Relaxed crystal structures

ScV2O6 (Cm), relaxed in r2SCAN+U:
{"group": "Cm", "cell": {"a": 10.079, "b": 3.489, "c": 6.944, "beta": 100}, "sites": [["Sc", "2a", 0, 0, 0], ["V", "2a", 0.2389, 0, 0.6654], ["V", "2a", 0.7427, 0, 0.3028], ["O", "2a", 0.0962, 0, 0.7479], ["O", "2a", 0.1959, 0, 0.3747], ["O", "2a", 0.3692, 0, 0.8594], ["O", "2a", 0.6008, 0, 0.0918], ["O", "2a", 0.7718, 0, 0.5945], ["O", "2a", 0.8866, 0, 0.2184]]}

SrBiVO5 (P-1), relaxed in r2SCAN+U:
{"group": "P-1", "cell": {"a": 5.827, "b": 7.071, "c": 7.163, "alpha": 105.25, "beta": 111.28, "gamma": 99.51}, "sites": [["Sr", "2i", 0.1853, 0.113, 0.3259], ["Bi", "2i", 0.4114, 0.7477, 0.9699], ["V", "2i", 0.18, 0.6567, 0.3711], ["O", "2i", 0.046, 0.4058, 0.2027], ["O", "2i", 0.0481, 0.2254, 0.6299], ["O", "2i", 0.2596, 0.9975, 0.9698], ["O", "2i", 0.3718, 0.6718, 0.6256], ["O", "2i", 0.3861, 0.8028, 0.3047]]}

ScV2O6 (Cm), relaxed in r2SCAN+U:
{"group": "Cm", "cell": {"a": 9.473, "b": 3.617, "c": 6.552, "beta": 115.88}, "sites": [["Sc", "2a", 0, 0, 0], ["V", "2a", 0.1463, 0, 0.6026], ["V", "2a", 0.7835, 0, 0.3406], ["O", "2a", -0.0153, 0, 0.6646], ["O", "2a", 0.9271, 0, 0.2521], ["O", "2a", 0.304, 0, 0.8501], ["O", "2a", 0.6087, 0, 0.0609], ["O", "2a", 0.2288, 0, 0.3634], ["O", "2a", 0.6545, 0, 0.5391]]}
